Relaxed structures from a DFT study of these cases:
- N on O's site with added H near the interface of amorphous Al2O3 on bixbyite In2O3(001)
- N on O's site near the interface of amorphous Al2O3 on bixbyite In2O3(001)

They can include metastable forms and reference structures, such as a clean host or a free molecule. Learned potentials proposed many of the starting structures, and made any amorphous part.

A periodic cell (Al44In48NO137, charge +2, net moment 3 μB), relaxed in r2SCAN:
230
Lattice="10.1571 0 0 0 10.1571 0 0 0 26.5713" pbc="T T T"
O 6.706 4.116 0.062
O 2.126 4.54 0.164
O 3.9 9.34 0.322
In 0.188 4.942 1.005
In 2.632 7.722 0.979
In 0.215 9.794 1.071
In 7.958 2.708 1.17
In 2.755 2.766 1.18
In 5.305 5.399 1.17
In 7.627 7.711 1.177
In 5.26 0.494 1.297
O 9.324 1.224 2.078
O 1.212 6.408 2.124
O 6.333 9.072 2.135
O 4.259 3.974 2.196
O 4.001 6.745 2.309
O 1.721 9.134 2.413
O 3.665 1.301 2.543
O 8.819 4.154 2.478
O 6.762 6.287 2.495
O 9.09 8.639 2.468
O 6.526 1.717 2.588
O 1.407 3.619 2.594
In 7.846 0.111 3.336
In 2.683 5.213 3.307
In 10.018 2.688 3.676
In 0.494 7.738 3.659
In 5.519 7.721 3.66
In 4.941 2.652 3.757
In 2.666 0.14 3.994
In 7.805 5.215 4.038
O 4.013 8.706 4.739
O 1.368 1.71 4.816
O 6.462 3.667 4.809
O 9.111 6.804 4.794
O 6.797 9.178 4.842
O 8.767 1.274 4.853
O 3.676 4.124 4.884
O 1.744 6.342 4.868
O 6.335 6.428 5.224
O 1.257 9.107 5.206
O 4.108 1.324 5.267
O 9.227 4.03 5.25
In 0.165 0.5 6.218
In 2.702 2.701 6.218
In 7.791 2.698 6.218
In 5.234 4.895 6.226
In 0.164 5.588 6.218
In 2.683 7.775 6.208
In 7.765 7.777 6.2
In 5.238 9.958 6.194
O 6.342 1.365 7.165
O 1.285 4.059 7.194
O 4.112 6.439 7.189
O 9.192 9.125 7.175
O 6.808 4.128 7.549
O 3.647 9.208 7.536
O 1.724 1.289 7.569
O 9.122 1.736 7.633
O 8.743 6.367 7.551
O 6.423 8.75 7.612
O 4.032 3.665 7.66
O 1.348 6.835 7.652
In 7.752 0.178 8.382
In 2.697 5.25 8.419
In 0.493 2.736 8.74
In 4.883 7.798 8.734
In 5.578 2.71 8.759
In 9.951 7.794 8.754
In 2.689 0.187 9.093
In 7.768 5.261 9.082
O 6.428 6.84 9.846
O 6.8 1.298 9.931
O 4.014 1.753 9.935
O 9.115 3.691 9.87
O 1.333 8.776 9.913
O 8.715 9.232 9.93
O 1.709 4.174 9.979
O 3.653 6.384 9.96
O 1.238 1.41 10.318
O 6.359 4.082 10.298
O 9.2 6.463 10.333
O 4.106 9.163 10.295
In 5.207 0.542 11.299
In 2.663 2.723 11.321
In 7.768 2.748 11.271
In 0.134 4.919 11.297
In 5.263 5.619 11.287
In 2.725 7.801 11.272
In 7.735 7.803 11.288
In 0.043 10.087 11.25
O 4.128 4.057 12.18
O 6.297 9.154 12.227
O 9.142 1.418 12.378
O 1.226 6.501 12.393
N 1.775 9.403 12.49
O 6.394 1.833 12.619
O 8.736 4.168 12.647
O 6.792 6.402 12.635
O 9.144 8.773 12.649
O 1.347 3.712 12.74
O 4.028 6.872 12.695
O 3.571 1.336 12.842
In 7.669 0.158 13.422
In 2.724 5.302 13.407
In 4.918 2.784 13.825
In 9.962 2.812 13.91
In 0.33 7.671 13.892
In 5.477 7.785 13.945
In 7.825 5.328 14.174
In 2.52 0.239 14.359
O 3.8 4.264 14.829
O 6.95 9.002 14.88
O 8.867 6.972 14.957
O 4.108 9.112 14.985
O 1.026 1.616 15.147
O 6.691 3.615 15.071
O 0.922 9.202 15.145
O 8.626 1.179 15.186
O 5.747 1.307 15.191
O 6.043 6.177 15.294
O 2.114 6.357 15.304
O 9.32 4.199 15.377
Al 7.207 2.047 15.783
Al 7.959 8.123 15.954
Al 4.74 0.197 16.075
Al 10.052 0.3 16.056
O 3.281 1.192 16.305
Al 6.008 4.75 16.276
Al 3.106 4.904 16.322
O 1.603 3.951 16.504
Al 1.859 2.156 16.787
Al 0.013 4.761 16.793
Al 1.769 7.12 16.868
O 9.14 9.086 16.889
O 4.632 4.058 17.158
O 0.151 6.479 17.308
O 7.46 4.879 17.396
O 7.039 7.643 17.366
O 7.287 2.105 17.546
O 5.613 9.977 17.525
O 0.565 1.121 17.554
O 3.049 6.131 17.676
O 1.459 8.537 17.902
Al 9.829 8.143 18.315
O 9.756 3.949 18.409
Al 7.456 6.315 18.401
O 2.4 2.812 18.545
Al 7.989 3.48 18.455
Al 5.852 8.427 18.485
Al 4.128 3.218 18.62
Al 6.503 0.869 18.704
O 4.163 8.195 18.933
O 5.935 6.495 19.247
Al 0.709 0.734 19.29
Al 2.556 8.755 19.266
O 4.979 1.813 19.382
Al 3.802 6.401 19.352
O 8.757 6.969 19.438
Al 1.074 3.59 19.499
O 6.814 9.43 19.572
O 9.735 9.513 19.604
O 6.881 3.937 19.727
O 4.196 4.567 19.742
O 2.404 0.272 19.753
O 7.693 1.472 20.005
O 2.15 7.257 20.096
O 0.265 2.18 20.245
Al 5.884 5.281 20.625
Al 8.217 9.871 20.645
O 1.802 4.717 20.657
Al 3.914 0.994 20.768
Al 6.49 2.566 20.921
O 4.366 6.365 21.201
Al 8.473 6.813 21.243
Al 1.509 6.317 21.44
O 3.072 2.406 21.539
Al 3.605 4.191 21.509
O 5.547 1.198 21.719
Al 9.305 2.295 21.674
O 5.421 3.923 21.807
O 7.197 5.747 21.752
O 7.873 8.412 21.79
O 3.705 9.488 21.759
O 9.13 0.55 22.037
O 9.959 6.146 21.96
O 7.776 3.009 22.08
Al 3.966 7.74 22.199
O 0.202 3.385 22.637
O 2.325 7.297 22.732
Al 1.892 2.783 22.944
O 1.455 0.914 22.975
Al 6.84 4.208 23.101
O 2.824 4.437 23.092
Al 2.907 10.125 23.196
Al 6.979 8.328 23.345
Al 10.119 0.037 23.41
Al 9.885 4.971 23.395
Al 5.705 1.154 23.459
O 5.231 7.825 23.482
O 0.063 8.526 23.945
O 6.9 10.028 24.002
O 4.096 0.867 24.128
O 6.182 2.694 24.132
O 8.325 4.695 24.137
O 5.922 5.332 24.257
O 0.864 5.8 24.498
O 7.875 7.32 24.455
Al 1.72 7.585 24.482
O 2.535 9.216 24.609
O 1.746 2.976 24.713
O 9.479 1.027 24.799
Al 4.921 6.664 24.868
Al 2.481 4.765 24.953
O 3.191 6.646 25.241
Al 7.899 0.391 25.397
Al 7.432 5.686 25.376
Al 9.395 7.754 25.396
Al 0.5 2.154 25.607
O 4.302 4.364 25.607
Al 3.235 0.355 25.747
Al 5.545 2.991 25.74
O 6.028 6.799 26.306
O 0.886 7.989 26.284
O 8.574 9.164 26.32
O 6.869 1.361 26.42
O 1.609 1.042 26.548
O 4.269 1.865 26.473
O 8.8 6.319 26.542
O 9.669 3.205 26.56

A periodic cell (Al44In48NO137, charge +1, net moment 2 μB), relaxed in r2SCAN:
230
Lattice="10.1571 0 0 0 10.1571 0 0 0 26.5713" pbc="T T T"
O 6.526 4.069 0.08
O 1.974 4.532 0.253
O 3.897 9.478 0.324
In 2.691 7.78 0.93
In 0.223 9.839 1.039
In 7.892 2.713 1.091
In 0.099 4.979 1.058
In 7.612 7.769 1.124
In 5.303 0.585 1.226
In 2.718 2.804 1.211
In 5.358 5.449 1.24
O 9.33 1.258 2.06
O 1.215 6.455 2.117
O 6.324 9.115 2.109
O 4.219 4.045 2.197
O 4.02 6.807 2.316
O 9.088 8.675 2.441
O 1.736 9.185 2.378
O 3.679 1.357 2.514
O 8.755 4.152 2.453
O 6.805 6.355 2.501
O 6.521 1.763 2.595
O 1.388 3.654 2.657
In 7.844 0.143 3.289
In 2.67 5.267 3.285
In 9.992 2.695 3.646
In 0.499 7.786 3.615
In 5.535 7.78 3.639
In 4.936 2.698 3.728
In 2.677 0.18 3.95
In 7.815 5.25 4.026
O 4.022 8.756 4.713
O 8.762 1.29 4.835
O 1.368 1.731 4.799
O 6.46 3.707 4.79
O 9.128 6.836 4.772
O 6.815 9.217 4.824
O 3.676 4.169 4.87
O 1.749 6.382 4.859
O 4.114 1.367 5.245
O 9.23 4.059 5.229
O 6.345 6.468 5.211
O 1.264 9.138 5.168
In 0.179 0.524 6.177
In 2.703 2.739 6.181
In 7.795 2.724 6.175
In 5.24 4.928 6.188
In 0.178 5.621 6.184
In 2.69 7.816 6.164
In 7.789 7.806 6.168
In 5.247 9.994 6.155
O 6.356 1.389 7.14
O 1.29 4.094 7.169
O 4.122 6.47 7.152
O 9.229 9.146 7.16
O 6.823 4.158 7.521
O 8.77 6.396 7.536
O 3.66 9.232 7.486
O 1.729 1.322 7.554
O 9.129 1.763 7.596
O 4.037 3.707 7.636
O 1.375 6.877 7.638
O 6.448 8.778 7.578
In 7.784 0.192 8.323
In 2.71 5.298 8.38
In 5.601 2.747 8.699
In 0.489 2.763 8.691
In 4.924 7.785 8.668
In 9.989 7.816 8.738
In 2.715 0.196 9.039
In 7.796 5.272 9.048
O 6.459 6.836 9.819
O 6.875 1.334 9.886
O 4.059 1.764 9.857
O 9.132 3.706 9.861
O 1.714 4.215 9.934
O 8.712 9.239 9.907
O 3.672 6.398 9.958
O 1.349 8.823 9.979
O 4.192 9.152 10.174
O 1.256 1.43 10.305
O 6.372 4.082 10.282
O 9.234 6.479 10.323
In 5.341 0.483 11.125
In 2.697 2.782 11.172
In 5.271 5.618 11.243
In 0.043 10.105 11.179
In 7.777 2.763 11.266
In 0.157 4.937 11.277
In 7.777 7.784 11.267
In 2.802 7.905 11.27
O 4.162 3.973 12.184
O 6.357 9.126 12.206
O 3.498 0.846 12.433
O 9.154 1.403 12.382
O 1.281 6.567 12.386
O 6.349 1.792 12.606
O 8.762 4.15 12.633
O 6.804 6.381 12.613
O 9.276 8.802 12.635
N 2.639 9.938 12.585
O 1.383 3.681 12.689
O 4.044 6.865 12.687
In 7.704 0.115 13.415
In 2.736 5.291 13.378
In 4.991 2.816 13.858
In 10.021 2.77 13.892
In 0.247 7.54 13.927
In 5.504 7.734 13.953
In 7.793 5.264 14.152
In 2.404 10.077 14.686
O 3.68 4.131 14.801
O 6.94 8.984 14.893
O 8.754 6.937 14.962
O 6.681 3.554 15.114
O 4.134 8.957 15.12
O 8.583 1.102 15.22
O 5.676 1.26 15.217
O 0.977 1.472 15.174
O 5.978 6.069 15.241
O 9.303 4.149 15.322
O 2.113 6.289 15.302
O 0.795 8.97 15.338
Al 7.166 1.965 15.809
Al 7.91 8.096 16.013
Al 4.756 0.097 16.145
Al 9.96 0.22 16.139
Al 6.022 4.726 16.326
Al 3.034 4.832 16.308
O 3.245 1.05 16.362
O 1.539 3.847 16.46
Al 1.833 2.074 16.8
Al 10.123 4.697 16.759
Al 1.674 7.074 16.852
O 9.037 9.061 17.008
O 4.603 4.023 17.117
O 0.06 6.421 17.233
O 7.464 4.832 17.422
O 6.977 7.533 17.367
O 0.547 1.049 17.587
O 7.246 2.03 17.562
O 5.586 9.86 17.603
O 2.847 5.989 17.708
O 1.442 8.438 17.989
O 9.726 3.87 18.356
Al 7.572 6.285 18.432
Al 9.827 8.14 18.401
O 2.417 2.752 18.493
Al 7.969 3.399 18.467
Al 4.145 3.164 18.594
Al 5.825 8.254 18.616
Al 6.488 0.778 18.747
O 4.106 7.958 18.965
Al 0.729 0.696 19.331
O 4.973 1.761 19.375
Al 1.073 3.574 19.399
O 6.184 6.56 19.423
Al 2.57 8.686 19.351
Al 3.355 6.179 19.461
O 8.877 6.945 19.463
O 6.798 9.371 19.63
O 6.888 3.883 19.735
O 4.274 4.525 19.687
O 9.739 9.508 19.653
O 2.431 0.236 19.759
O 7.7 1.434 20.016
O 0.297 2.18 20.222
O 1.866 4.86 20.286
O 2.073 7.298 20.296
Al 5.936 5.29 20.628
Al 8.217 9.817 20.691
Al 3.932 0.985 20.785
Al 6.497 2.549 20.943
O 4.277 6.257 21.22
Al 8.563 6.772 21.282
O 3.103 2.454 21.52
Al 3.699 4.208 21.457
Al 9.291 2.263 21.63
O 5.547 1.204 21.736
O 7.311 5.655 21.74
Al 1.653 6.154 21.666
O 5.45 3.926 21.815
O 7.894 8.357 21.816
O 3.734 9.486 21.766
O 9.155 0.528 22.033
O 10.045 6.1 22.016
O 7.773 2.943 22.108
Al 3.992 7.715 22.21
O 0.166 3.389 22.546
O 2.515 4.664 22.72
Al 1.844 2.842 22.841
O 1.485 0.961 22.927
O 2.397 7.35 22.861
Al 6.944 4.224 23.104
Al 2.929 10.146 23.199
Al 0.009 0.06 23.408
Al 9.948 4.952 23.43
Al 6.947 8.283 23.365
Al 5.735 1.174 23.487
O 5.222 7.74 23.492
O 0.109 8.555 23.941
O 6.908 10.015 23.984
O 4.106 0.92 24.107
O 6.175 2.724 24.157
O 8.427 4.651 24.185
O 6.124 5.393 24.161
O 7.955 7.349 24.438
Al 1.756 7.705 24.547
O 1.7 3.128 24.613
O 0.862 5.865 24.562
O 2.49 9.356 24.655
O 9.508 1.056 24.777
Al 4.839 6.364 24.89
Al 2.348 4.869 25.138
O 4.128 4.593 25.311
Al 7.48 5.767 25.289
Al 7.938 0.36 25.371
O 3.144 6.816 25.434
Al 9.45 7.76 25.389
Al 0.488 2.25 25.574
Al 5.292 3.283 25.57
Al 3.24 0.481 25.743
O 6.027 6.751 26.279
O 0.884 8.067 26.308
O 8.62 9.15 26.289
O 4.242 2.019 26.414
O 1.611 1.17 26.523
O 6.957 1.196 26.499
O 9.612 3.241 26.537
O 8.8 6.339 26.543

A periodic cell (Al44In48NO137, charge +1, net moment 2 μB), relaxed in r2SCAN:
230
Lattice="10.1571 0 0 0 10.1571 0 0 0 26.5713" pbc="T T T"
O 6.505 4.042 0.103
O 1.968 4.519 0.269
O 3.885 9.472 0.334
In 2.682 7.771 0.941
In 0.212 9.832 1.048
In 7.879 2.695 1.099
In 0.085 4.961 1.069
In 7.6 7.754 1.126
In 5.295 0.571 1.231
In 2.704 2.782 1.224
In 5.346 5.43 1.242
O 9.312 1.239 2.075
O 1.197 6.438 2.122
O 6.307 9.094 2.117
O 4.203 4.029 2.209
O 4.004 6.786 2.319
O 9.069 8.658 2.45
O 1.714 9.164 2.392
O 3.659 1.331 2.524
O 8.738 4.132 2.464
O 6.79 6.337 2.507
O 6.505 1.739 2.605
O 1.367 3.628 2.668
In 7.821 0.116 3.3
In 2.651 5.242 3.287
In 0.467 7.756 3.624
In 5.51 7.754 3.643
In 4.91 2.669 3.736
In 9.968 2.667 3.658
In 2.647 0.149 3.962
In 7.779 5.216 4.034
O 3.986 8.716 4.729
O 1.33 1.687 4.81
O 6.43 3.673 4.801
O 9.092 6.805 4.786
O 6.783 9.184 4.836
O 8.732 1.253 4.856
O 3.643 4.132 4.881
O 1.714 6.344 4.857
O 4.081 1.328 5.25
O 9.192 4.019 5.239
O 6.304 6.431 5.219
O 1.225 9.098 5.191
In 0.135 0.479 6.203
In 2.669 2.694 6.181
In 7.759 2.681 6.191
In 5.201 4.889 6.203
In 0.144 5.577 6.179
In 2.65 7.766 6.175
In 7.739 7.766 6.182
In 5.205 9.952 6.159
O 6.303 1.349 7.147
O 1.25 4.045 7.169
O 4.071 6.423 7.166
O 9.162 9.108 7.202
O 6.772 4.097 7.527
O 8.718 6.338 7.542
O 3.616 9.195 7.511
O 1.692 1.282 7.558
O 9.084 1.713 7.635
O 3.995 3.649 7.648
O 1.327 6.807 7.632
O 6.386 8.732 7.596
In 7.697 0.156 8.342
In 2.659 5.222 8.392
In 0.477 2.733 8.7
In 5.537 2.683 8.727
In 9.932 7.737 8.728
In 4.827 7.777 8.686
In 7.75 5.201 9.041
In 2.669 0.162 9.053
O 6.355 6.765 9.768
O 6.768 1.256 9.919
O 3.987 1.713 9.909
O 9.096 3.655 9.86
O 3.593 6.362 9.937
O 1.251 8.806 9.866
O 1.693 4.137 9.98
O 8.596 9.145 9.958
O 1.228 1.409 10.311
O 6.332 4.042 10.271
O 4.078 9.121 10.291
O 9.159 6.436 10.361
In 10.078 10.156 11.01
In 7.732 2.708 11.237
In 5.2 5.571 11.227
In 7.595 7.713 11.178
In 2.638 7.772 11.217
In 5.171 0.507 11.279
In 2.667 2.667 11.321
In 0.117 4.855 11.3
O 4.125 4.008 12.158
O 6.376 9.143 12.229
O 9.035 1.248 12.38
O 1.219 6.388 12.406
O 6.332 1.868 12.594
O 8.731 4.044 12.64
O 6.771 6.342 12.581
O 4.016 6.863 12.662
N 1.812 9.167 12.719
O 1.339 3.598 12.752
O 0.431 9.11 12.817
O 3.618 1.284 12.851
In 2.761 5.214 13.337
In 7.454 0.299 13.545
In 4.886 2.738 13.866
In 9.979 2.688 13.928
In 5.504 7.708 13.928
In 7.841 5.271 14.119
In 0.578 7.359 14.175
In 2.621 0.087 14.391
O 3.816 4.261 14.818
O 8.824 7.046 14.754
O 6.983 8.952 14.868
O 4.216 9.021 15.043
O 1.073 1.394 15.117
O 6.713 3.572 15.114
O 5.877 1.207 15.172
O 8.694 1.172 15.227
O 9.376 4.224 15.297
O 6.12 6.139 15.257
O 2.143 6.307 15.269
O 1.192 8.86 15.557
Al 7.273 2.038 15.841
Al 7.991 8.086 15.96
Al 4.841 0.124 16.108
Al 0.02 0.157 16.115
O 3.404 1.188 16.253
Al 6.055 4.752 16.294
Al 3.077 4.901 16.312
O 1.613 3.861 16.416
Al 0.062 4.756 16.735
Al 1.942 2.085 16.759
Al 1.738 7.309 16.789
O 9.147 9.06 16.918
O 4.645 4.087 17.129
O 0.127 6.506 17.138
O 7.497 4.869 17.409
O 7.078 7.596 17.368
O 0.668 1.056 17.555
O 7.304 2.069 17.587
O 5.622 9.893 17.597
O 2.884 6.112 17.654
O 1.46 8.48 18.126
O 9.785 3.925 18.321
Al 7.611 6.316 18.421
Al 9.854 8.168 18.399
O 2.471 2.781 18.47
Al 8.021 3.464 18.456
Al 4.194 3.197 18.584
Al 5.867 8.287 18.606
Al 6.525 0.809 18.753
O 4.149 8.002 18.986
Al 0.769 0.705 19.305
O 5.02 1.8 19.382
Al 1.117 3.589 19.374
Al 3.374 6.21 19.439
O 6.22 6.588 19.403
Al 2.624 8.723 19.437
O 8.927 6.951 19.454
O 6.825 9.399 19.629
O 9.729 9.554 19.625
O 6.941 3.915 19.737
O 4.303 4.559 19.675
O 2.469 0.284 19.787
O 7.728 1.45 20.044
O 0.316 2.199 20.182
O 1.892 4.895 20.247
O 2.148 7.318 20.356
Al 5.967 5.322 20.62
Al 8.238 9.84 20.694
Al 3.958 1.017 20.791
Al 6.518 2.57 20.94
O 4.329 6.261 21.228
Al 8.595 6.786 21.278
Al 3.731 4.236 21.448
O 3.128 2.483 21.517
Al 9.3 2.272 21.596
O 5.563 1.221 21.738
O 7.335 5.68 21.742
Al 1.682 6.152 21.677
O 5.48 3.941 21.802
O 7.919 8.37 21.81
O 3.752 9.489 21.764
O 9.189 0.541 22.028
O 10.072 6.109 22.016
O 7.791 2.953 22.115
Al 4.01 7.715 22.21
O 0.181 3.396 22.519
O 2.523 4.678 22.693
Al 1.858 2.856 22.83
O 1.511 0.973 22.93
O 2.426 7.346 22.886
Al 6.958 4.23 23.105
Al 2.947 10.146 23.2
Al 0.029 0.072 23.409
Al 9.965 4.952 23.423
Al 6.962 8.289 23.355
Al 5.751 1.18 23.488
O 5.237 7.748 23.499
O 0.121 8.564 23.945
O 6.925 10.02 23.976
O 4.125 0.915 24.113
O 6.179 2.731 24.16
O 8.442 4.66 24.183
O 6.134 5.396 24.163
O 7.965 7.359 24.436
O 1.693 3.147 24.605
O 0.873 5.867 24.565
Al 1.768 7.709 24.554
O 2.496 9.361 24.657
O 9.515 1.058 24.779
Al 4.846 6.367 24.892
Al 2.348 4.875 25.163
O 4.128 4.593 25.31
Al 7.494 5.782 25.277
Al 7.946 0.357 25.371
Al 9.459 7.766 25.391
O 3.15 6.815 25.455
Al 0.49 2.255 25.573
Al 5.285 3.273 25.573
Al 3.241 0.478 25.746
O 6.034 6.741 26.285
O 0.888 8.07 26.314
O 8.623 9.148 26.297
O 4.235 2.011 26.42
O 1.607 1.171 26.524
O 6.952 1.179 26.501
O 9.603 3.228 26.546
O 8.802 6.338 26.543

A periodic cell (Al44In48NO137, charge +3, net moment 2 μB), relaxed in r2SCAN:
230
Lattice="10.1571 0 0 0 10.1571 0 0 0 26.5713" pbc="T T T"
O 6.54 4.068 0.088
O 1.999 4.551 0.28
O 3.907 9.482 0.33
In 2.705 7.785 0.924
In 0.237 9.845 1.035
In 7.907 2.716 1.085
In 0.107 4.987 1.055
In 7.619 7.772 1.116
In 5.319 0.589 1.22
In 2.73 2.802 1.211
In 5.364 5.447 1.232
O 9.342 1.258 2.069
O 1.22 6.453 2.13
O 6.331 9.116 2.116
O 4.228 4.051 2.211
O 4.024 6.81 2.321
O 9.092 8.678 2.447
O 1.741 9.184 2.389
O 3.69 1.354 2.522
O 8.768 4.151 2.458
O 6.808 6.358 2.503
O 6.533 1.764 2.601
O 1.407 3.642 2.674
In 7.849 0.141 3.279
In 2.674 5.266 3.278
In 9.996 2.692 3.635
In 0.5 7.786 3.608
In 5.533 7.78 3.627
In 4.941 2.692 3.72
In 2.681 0.176 3.942
In 7.814 5.246 4.011
O 4.028 8.752 4.74
O 8.759 1.284 4.842
O 1.365 1.72 4.81
O 6.456 3.705 4.797
O 9.129 6.833 4.776
O 6.816 9.22 4.834
O 3.673 4.165 4.888
O 1.753 6.375 4.875
O 9.221 4.053 5.235
O 6.341 6.466 5.215
O 1.27 9.132 5.182
O 4.114 1.361 5.256
In 7.78 7.801 6.149
In 5.244 9.987 6.147
In 0.174 0.516 6.162
In 2.699 2.724 6.166
In 7.788 2.717 6.158
In 5.237 4.923 6.173
In 0.17 5.618 6.162
In 2.687 7.816 6.163
O 6.343 1.384 7.152
O 1.276 4.084 7.16
O 4.12 6.463 7.156
O 9.224 9.139 7.157
O 6.804 4.146 7.53
O 8.76 6.39 7.535
O 3.66 9.223 7.542
O 1.724 1.316 7.578
O 9.118 1.755 7.595
O 6.442 8.772 7.591
O 4.02 3.676 7.659
O 1.373 6.882 7.661
In 7.781 0.188 8.295
In 2.699 5.277 8.324
In 5.592 2.736 8.694
In 0.469 2.759 8.67
In 4.915 7.786 8.666
In 9.963 7.808 8.718
In 7.774 5.269 9.031
In 2.696 0.196 9.065
O 6.437 6.838 9.832
O 6.874 1.323 9.881
O 9.109 3.693 9.857
O 1.68 4.243 9.911
O 3.688 6.328 9.925
O 8.701 9.239 9.891
O 4.056 1.746 9.95
O 1.33 8.817 10.019
O 1.245 1.447 10.326
O 6.348 4.075 10.291
O 9.205 6.469 10.307
O 4.119 9.127 10.278
In 5.376 0.46 11.107
In 2.671 2.868 11.144
In 2.732 7.729 11.167
In 0.005 10.116 11.167
In 7.753 2.763 11.263
In 0.119 4.928 11.259
In 5.267 5.612 11.253
In 7.774 7.779 11.255
O 4.128 4.002 12.231
O 6.363 9.129 12.209
O 1.247 6.551 12.306
O 9.124 1.403 12.377
O 3.279 0.891 12.515
O 6.29 1.794 12.591
O 8.738 4.151 12.622
O 6.779 6.384 12.614
O 9.255 8.776 12.595
N 2.434 10.122 12.605
O 1.372 3.718 12.693
O 4.001 6.886 12.675
In 7.717 0.103 13.424
In 2.673 5.352 13.458
In 10.014 2.779 13.886
In 5.024 2.918 13.872
In 0.245 7.528 13.928
In 5.507 7.728 13.938
In 7.798 5.284 14.152
O 3.698 4.236 14.853
O 8.717 6.971 14.929
O 6.905 9.018 14.908
In 2.358 10.028 14.864
O 4.139 9.027 15.036
O 6.693 3.596 15.104
O 1.865 6.617 15.097
O 0.569 9.179 15.129
O 8.562 1.167 15.189
O 5.643 1.33 15.204
O 1.011 1.547 15.176
O 5.973 6.08 15.247
O 9.311 4.169 15.292
Al 7.146 2.004 15.805
Al 7.903 8.118 16.011
Al 4.789 0.119 16.13
Al 9.888 0.288 16.141
O 3.248 1.036 16.412
O 1.541 3.872 16.426
Al 6.078 4.759 16.362
Al 3.153 4.606 16.479
Al 1.819 2.079 16.811
Al 10.088 4.67 16.768
Al 1.659 6.986 16.829
O 9.03 9.082 17.006
O 4.707 3.923 17.155
O 0.048 6.382 17.233
O 7.526 4.814 17.43
O 7.002 7.504 17.356
O 7.251 2.021 17.545
O 0.539 1.061 17.586
O 2.903 5.957 17.6
O 5.627 9.842 17.566
O 1.463 8.417 17.883
O 9.744 3.822 18.349
O 2.454 2.801 18.447
Al 7.621 6.276 18.44
Al 9.844 8.154 18.39
Al 7.989 3.346 18.506
Al 5.852 8.231 18.605
Al 6.511 0.757 18.736
Al 4.202 3.113 18.658
O 4.12 7.926 18.893
Al 0.746 0.696 19.342
Al 2.591 8.684 19.271
O 4.99 1.698 19.373
Al 1.093 3.58 19.402
O 6.213 6.547 19.407
Al 3.361 6.17 19.451
O 8.911 6.957 19.461
O 6.822 9.361 19.616
O 9.767 9.506 19.637
O 2.453 0.227 19.711
O 6.877 3.871 19.726
O 4.286 4.519 19.684
O 7.729 1.448 19.976
O 0.34 2.183 20.229
O 1.872 4.908 20.213
O 2.082 7.318 20.238
Al 5.967 5.3 20.633
Al 8.242 9.814 20.688
Al 3.968 0.961 20.801
Al 6.538 2.546 20.958
O 4.298 6.274 21.192
Al 8.596 6.781 21.288
O 3.137 2.452 21.498
Al 3.748 4.202 21.467
Al 1.676 6.171 21.636
O 5.589 1.204 21.738
Al 9.342 2.269 21.653
O 7.346 5.657 21.73
O 5.487 3.932 21.819
O 7.917 8.363 21.812
O 3.757 9.495 21.76
O 9.186 0.53 22.018
O 10.077 6.108 22.01
O 7.817 2.949 22.101
Al 4.019 7.722 22.206
O 0.204 3.404 22.546
O 2.531 4.671 22.666
Al 1.88 2.855 22.844
O 2.416 7.362 22.834
O 1.509 0.975 22.925
Al 6.983 4.226 23.113
Al 2.948 10.151 23.199
Al 0.033 0.063 23.407
Al 9.986 4.966 23.431
Al 6.972 8.289 23.367
Al 5.76 1.175 23.495
O 5.247 7.741 23.485
O 0.133 8.559 23.94
O 6.933 10.018 23.985
O 4.125 0.93 24.104
O 6.205 2.727 24.156
O 8.463 4.659 24.184
O 6.154 5.396 24.16
O 7.98 7.356 24.438
Al 1.778 7.706 24.532
O 1.728 3.154 24.616
O 0.897 5.878 24.562
O 2.513 9.356 24.651
O 9.529 1.066 24.769
Al 4.866 6.368 24.886
Al 2.373 4.891 25.172
O 4.152 4.6 25.314
Al 7.509 5.775 25.286
Al 7.962 0.366 25.371
O 3.165 6.818 25.427
Al 9.474 7.769 25.392
Al 0.51 2.261 25.566
Al 5.313 3.284 25.568
Al 3.256 0.484 25.742
O 6.048 6.755 26.281
O 0.906 8.076 26.314
O 8.642 9.157 26.294
O 4.26 2.022 26.417
O 1.627 1.177 26.521
O 6.976 1.196 26.502
O 9.636 3.244 26.543
O 8.821 6.345 26.547
